Relaxed structures from a DFT study of Si on Ge's site at the 30° Shockley partial in Ge (Fd-3m)

They can include metastable forms and reference structures, such as a clean host or a free molecule. Learned potentials proposed many of the starting structures, and made any amorphous part.

The defect in the dipole's cell (Ge575Si, charge -2), relaxed in r2SCAN:
576
Lattice="21.4749 -19.7064 0.976 20.3655 19.7064 -0.8394 0 0 16.0607" pbc="T T T"
Ge 12.502 6.939 -0.28
Ge 12.515 9.423 -0.334
Ge 28.773 10.247 -0.276
Ge 17.224 6.144 -0.155
Ge 26.493 6.963 -0.193
Ge 26.472 9.412 -0.198
Ge 14.854 10.238 -0.205
Ge 14.882 12.709 -0.184
Ge 17.28 3.686 -0.084
Ge 24.25 3.686 -0.079
Ge 24.189 6.139 -0.135
Ge 19.546 6.959 -0.128
Ge 19.527 9.418 -0.141
Ge 21.846 10.234 -0.14
Ge 21.855 12.693 -0.109
Ge 17.222 13.52 -0.116
Ge 24.17 13.513 -0.139
Ge 24.207 15.97 -0.069
Ge 21.947 2.86 -0.049
Ge 17.285 15.981 -0.033
Ge 19.624 16.81 -0.011
Ge 19.746 -0.417 0.089
Ge 15.199 0.404 0.082
Ge 22.045 0.405 0.063
Ge 12.934 -0.432 0.168
Ge 12.97 -2.902 0.296
Ge 26.888 -2.863 0.256
Ge 29.33 -6.947 0.419
Ge 10.747 -6.303 0.463
Ge 31.665 -6.086 0.53
Ge 10.741 -3.896 0.464
Ge 31.67 -3.591 0.458
Ge 8.412 -7.028 0.588
Ge 6.143 -2.897 0.707
Ge 34.039 -2.832 0.896
Ge 6.2 -0.413 0.879
Ge 3.944 0.426 0.978
Ge 41.293 -0.425 1.113
Ge 39.009 0.418 1.173
Ge 4.227 2.885 1.192
Ge 6.594 3.685 1.271
Ge 34.264 -0.38 1.351
Ge 6.645 6.152 1.364
Ge 34.55 3.771 1.499
Ge 34.583 6.208 1.539
Ge 8.994 6.94 1.58
Ge 11.346 10.271 1.646
Ge 32.237 3.018 1.744
Ge 29.961 7 1.676
Ge 29.946 9.441 1.7
Ge 9.599 -0.652 1.801
Ge 11.436 2.808 1.759
Ge 13.754 3.669 1.846
Ge 13.71 6.134 1.754
Ge 27.666 6.156 1.8
Ge 16.039 6.959 1.837
Ge 16.03 9.424 1.815
Ge 25.314 10.227 1.821
Ge 25.315 12.676 1.847
Ge 18.461 2.862 1.946
Ge 25.427 2.867 1.927
Ge 20.772 3.681 1.948
Ge 27.72 3.704 1.856
Ge 20.713 6.137 1.888
Ge 23.026 6.955 1.874
Ge 23.003 9.41 1.863
Ge 18.359 10.239 1.864
Ge 18.377 12.7 1.894
Ge 20.703 13.519 1.91
Ge 30.09 -0.391 2.002
Ge 25.554 0.411 2.011
Ge 20.756 15.978 1.987
Ge 23.077 16.807 1.964
Ge 16.287 -0.42 2.142
Ge 23.254 -0.417 2.057
Ge 18.586 0.408 2.096
Ge 18.76 -16.817 2.189
Ge 21.082 -15.987 2.165
Ge 21.136 -13.528 2.243
Ge 21.068 -3.69 2.206
Ge 16.42 -2.877 2.229
Ge 23.38 -2.871 2.208
Ge 11.749 0.383 2.15
Ge 16.523 -12.687 2.305
Ge 23.462 -12.709 2.259
Ge 16.524 -10.238 2.332
Ge 23.48 -10.248 2.289
Ge 18.835 -9.42 2.289
Ge 25.808 -9.433 2.338
Ge 18.813 -6.965 2.279
Ge 25.8 -6.968 2.316
Ge 21.126 -6.146 2.265
Ge 14.128 -3.713 2.3
Ge 28.085 -3.677 2.307
Ge 14.172 -6.167 2.351
Ge 28.128 -6.143 2.399
Ge 9.582 -3.009 2.439
Ge 30.402 -2.816 2.393
Ge 32.236 0.649 2.353
Ge 30.492 -10.28 2.507
Ge 11.895 -9.461 2.457
Ge 11.882 -7.023 2.483
Ge 32.844 -6.949 2.573
Ge 7.257 -6.22 2.614
Ge 7.279 -3.781 2.659
Ge 35.192 -6.159 2.79
Ge 7.572 0.375 2.802
Ge 35.242 -3.692 2.883
Ge 37.61 -2.894 2.961
Ge 2.829 -0.427 2.979
Ge 0.545 0.416 3.04
Ge 37.894 -0.436 3.175
Ge 35.638 0.404 3.273
Ge 7.797 2.826 3.258
Ge 35.695 2.888 3.446
Ge 10.173 6.077 3.623
Ge 33.421 7.002 3.566
Ge 10.167 3.582 3.695
Si 31.101 3.874 3.691
Ge 31.091 6.241 3.689
Ge 12.508 6.938 3.734
Ge 12.515 9.423 3.683
Ge 28.789 10.234 3.735
Ge 26.506 6.968 3.819
Ge 26.478 9.418 3.816
Ge 14.852 10.243 3.811
Ge 14.875 12.716 3.837
Ge 14.95 2.854 3.897
Ge 28.905 2.907 3.854
Ge 17.273 3.678 3.934
Ge 24.255 3.684 3.931
Ge 17.217 6.139 3.862
Ge 24.2 6.139 3.877
Ge 19.54 6.957 3.888
Ge 19.526 9.416 3.873
Ge 21.846 10.236 3.875
Ge 21.861 12.694 3.903
Ge 17.215 13.521 3.907
Ge 24.18 13.514 3.873
Ge 24.228 15.973 3.94
Ge 28.91 0.431 3.984
Ge 21.953 2.862 3.962
Ge 17.271 15.983 3.994
Ge 19.608 16.809 4.012
Ge 19.795 -0.415 4.091
Ge 26.645 -0.408 4.071
Ge 15.072 0.401 4.131
Ge 22.093 0.407 4.064
Ge 22.214 -16.819 4.164
Ge 17.631 -15.98 4.222
Ge 24.552 -15.99 4.186
Ge 17.593 -3.698 4.234
Ge 24.561 -3.692 4.238
Ge 19.895 -2.871 4.203
Ge 12.765 -0.459 4.246
Ge 17.669 -13.523 4.292
Ge 24.616 -13.529 4.269
Ge 19.984 -12.702 4.262
Ge 26.956 -12.717 4.337
Ge 19.993 -10.244 4.292
Ge 22.312 -9.426 4.294
Ge 15.343 -6.978 4.345
Ge 22.294 -6.967 4.281
Ge 17.649 -6.152 4.288
Ge 24.616 -6.151 4.308
Ge 12.972 -2.905 4.319
Ge 26.876 -2.858 4.276
Ge 13.062 -10.272 4.432
Ge 26.985 -10.247 4.359
Ge 15.362 -9.428 4.35
Ge 29.336 -6.948 4.433
Ge 29.323 -9.431 4.487
Ge 10.7 -6.174 4.488
Ge 31.673 -6.09 4.541
Ge 10.683 -3.711 4.497
Ge 31.689 -3.597 4.465
Ge 8.408 -7.025 4.603
Ge 6.186 -2.926 4.712
Ge 6.398 -0.461 4.825
Ge 34.075 -2.852 4.892
Ge 4.096 0.407 4.942
Ge 32.308 0.642 4.916
Ge 41.226 -0.426 5.174
Ge 38.94 0.415 5.247
Ge 4.25 2.876 5.195
Ge 34.449 -0.416 5.256
Ge 6.609 3.677 5.266
Ge 6.655 6.147 5.368
Ge 34.576 3.778 5.472
Ge 34.591 6.214 5.547
Ge 32.272 3.005 5.568
Ge 9 6.939 5.59
Ge 29.956 7.006 5.73
Ge 29.945 9.444 5.735
Ge 11.345 10.272 5.662
Ge 11.403 2.791 5.79
Ge 13.7 6.123 5.774
Ge 27.661 6.158 5.824
Ge 16.028 9.418 5.828
Ge 25.313 10.224 5.836
Ge 30.262 -0.366 5.909
Ge 25.421 2.868 5.944
Ge 13.735 3.651 5.867
Ge 27.714 3.706 5.857
Ge 20.715 6.138 5.899
Ge 16.031 6.952 5.853
Ge 23.028 6.955 5.884
Ge 23.002 9.408 5.877
Ge 18.358 10.233 5.879
Ge 18.382 12.695 5.906
Ge 25.309 12.672 5.868
Ge 20.708 13.517 5.921
Ge 18.466 2.863 5.957
Ge 20.776 3.682 5.96
Ge 20.765 15.977 5.995
Ge 23.089 16.808 5.97
Ge 16.324 -0.422 6.106
Ge 23.226 -0.418 6.106
Ge 18.614 0.409 6.077
Ge 25.516 0.413 6.077
Ge 18.748 -16.818 6.213
Ge 21.072 -15.986 6.188
Ge 21.065 -3.691 6.223
Ge 16.425 -2.878 6.235
Ge 23.374 -2.872 6.226
Ge 21.131 -13.527 6.262
Ge 16.53 -12.683 6.314
Ge 23.457 -12.704 6.277
Ge 16.526 -10.235 6.346
Ge 23.48 -10.242 6.305
Ge 18.836 -9.418 6.306
Ge 18.811 -6.964 6.298
Ge 25.807 -6.96 6.33
Ge 21.123 -6.147 6.283
Ge 14.135 -3.717 6.32
Ge 28.104 -3.659 6.316
Ge 11.577 0.359 6.274
Ge 11.896 -9.466 6.443
Ge 25.81 -9.426 6.355
Ge 11.886 -7.029 6.445
Ge 14.178 -6.17 6.359
Ge 28.139 -6.131 6.409
Ge 30.435 -2.798 6.393
Ge 30.493 -10.281 6.522
Ge 32.838 -6.948 6.593
Ge 7.249 -6.225 6.635
Ge 9.549 -2.998 6.588
Ge 7.255 -3.789 6.707
Ge 35.183 -6.155 6.815
Ge 35.228 -3.684 6.916
Ge 2.898 -0.424 6.936
Ge 7.387 0.412 6.928
Ge 37.588 -2.885 6.988
Ge 0.612 0.416 7.009
Ge 37.741 -0.416 7.241
Ge 9.527 -0.646 7.264
Ge 7.76 2.847 7.292
Ge 35.439 0.451 7.359
Ge 35.645 2.915 7.469
Ge 10.165 6.082 7.643
Ge 33.431 7.012 7.579
Ge 10.148 3.589 7.718
Ge 31.156 3.702 7.68
Ge 31.138 6.163 7.695
Ge 12.515 9.422 7.697
Ge 28.773 10.247 7.748
Ge 12.502 6.939 7.751
Ge 26.493 6.963 7.837
Ge 26.473 9.411 7.832
Ge 14.854 10.238 7.824
Ge 14.882 12.708 7.846
Ge 29.073 0.45 7.937
Ge 14.966 2.853 7.907
Ge 28.868 2.896 7.864
Ge 17.28 3.686 7.946
Ge 24.25 3.686 7.946
Ge 17.224 6.145 7.875
Ge 24.189 6.139 7.894
Ge 19.546 6.959 7.902
Ge 19.527 9.418 7.889
Ge 21.846 10.234 7.891
Ge 21.855 12.693 7.921
Ge 17.222 13.52 7.914
Ge 24.17 13.513 7.891
Ge 21.947 2.86 7.978
Ge 17.285 15.981 7.998
Ge 24.207 15.97 7.961
Ge 19.624 16.81 8.019
Ge 19.746 -0.417 8.119
Ge 26.767 -0.41 8.052
Ge 15.199 0.404 8.112
Ge 22.044 0.405 8.092
Ge 22.229 -16.818 8.172
Ge 17.605 -15.984 8.241
Ge 24.566 -15.992 8.19
Ge 24.567 -3.688 8.25
Ge 19.888 -2.871 8.221
Ge 12.934 -0.432 8.198
Ge 17.658 -13.525 8.309
Ge 24.623 -13.53 8.277
Ge 19.977 -12.705 8.279
Ge 26.963 -12.724 8.347
Ge 19.992 -10.246 8.308
Ge 22.312 -9.426 8.31
Ge 22.299 -6.966 8.295
Ge 17.639 -6.149 8.306
Ge 24.621 -6.148 8.322
Ge 17.585 -3.693 8.252
Ge 12.97 -2.902 8.326
Ge 26.889 -2.863 8.287
Ge 26.986 -10.252 8.372
Ge 13.05 -10.247 8.447
Ge 15.36 -9.429 8.366
Ge 15.334 -6.979 8.363
Ge 29.33 -6.947 8.449
Ge 29.323 -9.432 8.501
Ge 10.747 -6.303 8.492
Ge 10.741 -3.896 8.494
Ge 31.671 -3.591 8.488
Ge 8.412 -7.028 8.614
Ge 31.665 -6.086 8.56
Ge 6.143 -2.897 8.737
Ge 34.041 -2.836 8.926
Ge 6.2 -0.413 8.91
Ge 3.944 0.426 9.008
Ge 41.293 -0.425 9.143
Ge 39.008 0.417 9.203
Ge 4.226 2.885 9.222
Ge 6.594 3.685 9.301
Ge 34.266 -0.386 9.381
Ge 6.645 6.152 9.394
Ge 34.559 3.77 9.524
Ge 34.582 6.208 9.568
Ge 8.994 6.94 9.61
Ge 32.256 2.998 9.741
Ge 29.957 7.01 9.701
Ge 29.944 9.448 9.726
Ge 11.346 10.271 9.676
Ge 9.598 -0.652 9.831
Ge 11.436 2.808 9.79
Ge 13.711 6.134 9.784
Ge 27.666 6.156 9.831
Ge 16.03 9.424 9.845
Ge 13.754 3.669 9.876
Ge 27.711 3.703 9.883
Ge 20.713 6.137 9.918
Ge 16.039 6.96 9.867
Ge 23.026 6.955 9.904
Ge 23.003 9.41 9.893
Ge 18.359 10.239 9.895
Ge 25.315 10.227 9.851
Ge 18.377 12.7 9.924
Ge 25.315 12.676 9.877
Ge 20.703 13.519 9.94
Ge 30.09 -0.393 10.033
Ge 25.552 0.411 10.041
Ge 18.461 2.863 9.975
Ge 25.419 2.866 9.954
Ge 20.773 3.681 9.977
Ge 20.756 15.978 10.018
Ge 23.077 16.807 9.994
Ge 23.253 -0.418 10.087
Ge 18.587 0.408 10.126
Ge 18.757 -16.817 10.217
Ge 21.079 -15.987 10.195
Ge 21.068 -3.69 10.236
Ge 23.379 -2.872 10.238
Ge 16.287 -0.42 10.172
Ge 11.749 0.383 10.18
Ge 21.135 -13.529 10.273
Ge 16.523 -12.687 10.336
Ge 23.461 -12.71 10.289
Ge 23.479 -10.248 10.319
Ge 18.835 -9.42 10.32
Ge 18.813 -6.965 10.309
Ge 25.799 -6.969 10.347
Ge 21.126 -6.147 10.295
Ge 14.128 -3.712 10.33
Ge 28.085 -3.678 10.338
Ge 16.42 -2.876 10.259
Ge 16.524 -10.238 10.362
Ge 25.808 -9.433 10.368
Ge 14.173 -6.166 10.382
Ge 28.128 -6.144 10.429
Ge 30.402 -2.817 10.424
Ge 32.24 0.642 10.382
Ge 30.492 -10.28 10.537
Ge 11.896 -9.46 10.487
Ge 11.882 -7.022 10.513
Ge 9.583 -3.01 10.469
Ge 32.844 -6.949 10.603
Ge 7.257 -6.221 10.643
Ge 7.279 -3.781 10.689
Ge 35.193 -6.162 10.82
Ge 7.572 0.375 10.833
Ge 35.244 -3.695 10.913
Ge 37.611 -2.894 10.992
Ge 2.829 -0.427 11.01
Ge 0.544 0.416 11.07
Ge 37.894 -0.436 11.205
Ge 35.638 0.402 11.304
Ge 7.797 2.826 11.288
Ge 35.694 2.886 11.477
Ge 33.428 7.013 11.597
Ge 10.167 3.582 11.725
Ge 31.098 3.883 11.72
Ge 10.173 6.077 11.653
Ge 31.092 6.29 11.72
Ge 12.515 9.423 11.713
Ge 12.508 6.938 11.764
Ge 26.505 6.969 11.849
Ge 26.478 9.419 11.847
Ge 14.852 10.243 11.842
Ge 28.788 10.236 11.766
Ge 14.951 2.854 11.927
Ge 28.868 2.891 11.887
Ge 17.217 6.139 11.892
Ge 24.2 6.139 11.907
Ge 19.54 6.957 11.918
Ge 19.526 9.416 11.903
Ge 21.846 10.235 11.905
Ge 14.875 12.715 11.868
Ge 21.862 12.694 11.934
Ge 17.215 13.521 11.937
Ge 24.18 13.514 11.903
Ge 28.904 0.421 12.015
Ge 21.952 2.862 11.993
Ge 17.274 3.679 11.964
Ge 24.254 3.684 11.961
Ge 17.271 15.982 12.024
Ge 24.228 15.973 11.971
Ge 19.608 16.809 12.042
Ge 19.795 -0.414 12.121
Ge 26.639 -0.415 12.101
Ge 22.093 0.408 12.095
Ge 22.211 -16.819 12.194
Ge 24.551 -15.991 12.216
Ge 19.896 -2.87 12.234
Ge 15.073 0.401 12.161
Ge 17.63 -15.981 12.252
Ge 17.668 -13.524 12.322
Ge 24.616 -13.529 12.299
Ge 19.983 -12.703 12.292
Ge 19.992 -10.245 12.323
Ge 22.312 -9.427 12.324
Ge 22.293 -6.969 12.311
Ge 24.614 -6.154 12.339
Ge 17.65 -6.149 12.319
Ge 17.594 -3.696 12.265
Ge 24.558 -3.695 12.268
Ge 12.972 -2.904 12.349
Ge 26.872 -2.863 12.306
Ge 12.766 -0.458 12.276
Ge 26.956 -12.717 12.367
Ge 26.984 -10.247 12.389
Ge 15.366 -9.422 12.38
Ge 15.346 -6.973 12.375
Ge 13.068 -10.264 12.462
Ge 29.323 -9.432 12.517
Ge 29.336 -6.948 12.463
Ge 10.7 -6.173 12.518
Ge 10.684 -3.71 12.527
Ge 31.689 -3.598 12.496
Ge 8.408 -7.024 12.633
Ge 31.673 -6.091 12.571
Ge 6.186 -2.928 12.742
Ge 34.077 -2.857 12.922
Ge 6.399 -0.462 12.855
Ge 4.096 0.406 12.973
Ge 32.311 0.636 12.95
Ge 41.226 -0.426 13.204
Ge 4.249 2.876 13.225
Ge 34.451 -0.422 13.286
Ge 38.94 0.415 13.278
Ge 6.609 3.677 13.296
Ge 6.655 6.147 13.398
Ge 34.582 3.778 13.506
Ge 32.29 2.987 13.63
Ge 34.59 6.214 13.578
Ge 9 6.939 13.621
Ge 11.345 10.272 13.692
Ge 11.404 2.791 13.82
Ge 13.7 6.123 13.804
Ge 29.952 7.016 13.767
Ge 29.943 9.452 13.769
Ge 30.261 -0.369 13.94
Ge 13.735 3.651 13.897
Ge 27.704 3.706 13.892
Ge 20.716 6.138 13.93
Ge 27.66 6.158 13.853
Ge 16.032 6.952 13.883
Ge 23.028 6.954 13.915
Ge 16.028 9.418 13.859
Ge 23.002 9.408 13.907
Ge 18.359 10.233 13.909
Ge 25.313 10.225 13.867
Ge 18.382 12.695 13.936
Ge 25.309 12.673 13.899
Ge 18.467 2.863 13.988
Ge 25.414 2.868 13.978
Ge 20.777 3.682 13.991
Ge 20.708 13.517 13.951
Ge 20.765 15.976 14.025
Ge 23.089 16.808 14
Ge 16.324 -0.422 14.136
Ge 23.225 -0.418 14.137
Ge 18.614 0.409 14.108
Ge 25.515 0.412 14.107
Ge 18.745 -16.818 14.245
Ge 21.071 -15.986 14.22
Ge 21.13 -13.527 14.293
Ge 16.529 -12.683 14.345
Ge 23.456 -12.704 14.308
Ge 23.48 -10.243 14.335
Ge 18.836 -9.419 14.337
Ge 18.811 -6.965 14.329
Ge 21.123 -6.147 14.314
Ge 21.064 -3.691 14.254
Ge 28.103 -3.661 14.347
Ge 16.426 -2.877 14.266
Ge 23.373 -2.873 14.256
Ge 11.578 0.359 14.304
Ge 16.526 -10.235 14.376
Ge 25.81 -9.427 14.386
Ge 25.807 -6.961 14.361
Ge 14.179 -6.169 14.39
Ge 28.138 -6.132 14.44
Ge 14.135 -3.716 14.351
Ge 30.434 -2.8 14.424
Ge 11.896 -9.464 14.474
Ge 11.887 -7.027 14.476
Ge 30.493 -10.281 14.552
Ge 32.838 -6.948 14.624
Ge 9.549 -2.998 14.619
Ge 7.249 -6.227 14.667
Ge 7.256 -3.79 14.739
Ge 35.183 -6.155 14.846
Ge 35.228 -3.684 14.949
Ge 37.587 -2.885 15.018
Ge 2.898 -0.425 14.966
Ge 0.612 0.416 15.04
Ge 7.387 0.412 14.958
Ge 9.527 -0.646 15.294
Ge 37.742 -0.416 15.271
Ge 7.76 2.847 15.322
Ge 35.439 0.451 15.388
Ge 35.645 2.916 15.506
Ge 33.431 7.013 15.611
Ge 10.149 3.589 15.748
Ge 31.156 3.702 15.725
Ge 10.165 6.082 15.673
Ge 31.138 6.163 15.725
Ge 14.966 2.853 15.938
Ge 28.867 2.895 15.893
Ge 29.073 0.45 15.967
Ge 26.766 -0.411 16.082
Ge 22.23 -16.818 16.202
Ge 24.566 -15.992 16.22
Ge 17.605 -15.984 16.276
Ge 17.658 -13.525 16.34
Ge 24.623 -13.53 16.307
Ge 19.977 -12.705 16.31
Ge 19.992 -10.246 16.339
Ge 22.312 -9.426 16.341
Ge 22.299 -6.966 16.326
Ge 17.639 -6.149 16.336
Ge 17.585 -3.693 16.282
Ge 24.566 -3.688 16.28
Ge 19.888 -2.871 16.251
Ge 26.963 -12.724 16.377
Ge 26.986 -10.252 16.402
Ge 15.36 -9.429 16.397
Ge 15.334 -6.979 16.394
Ge 24.621 -6.148 16.352
Ge 13.05 -10.247 16.478
Ge 29.323 -9.432 16.531
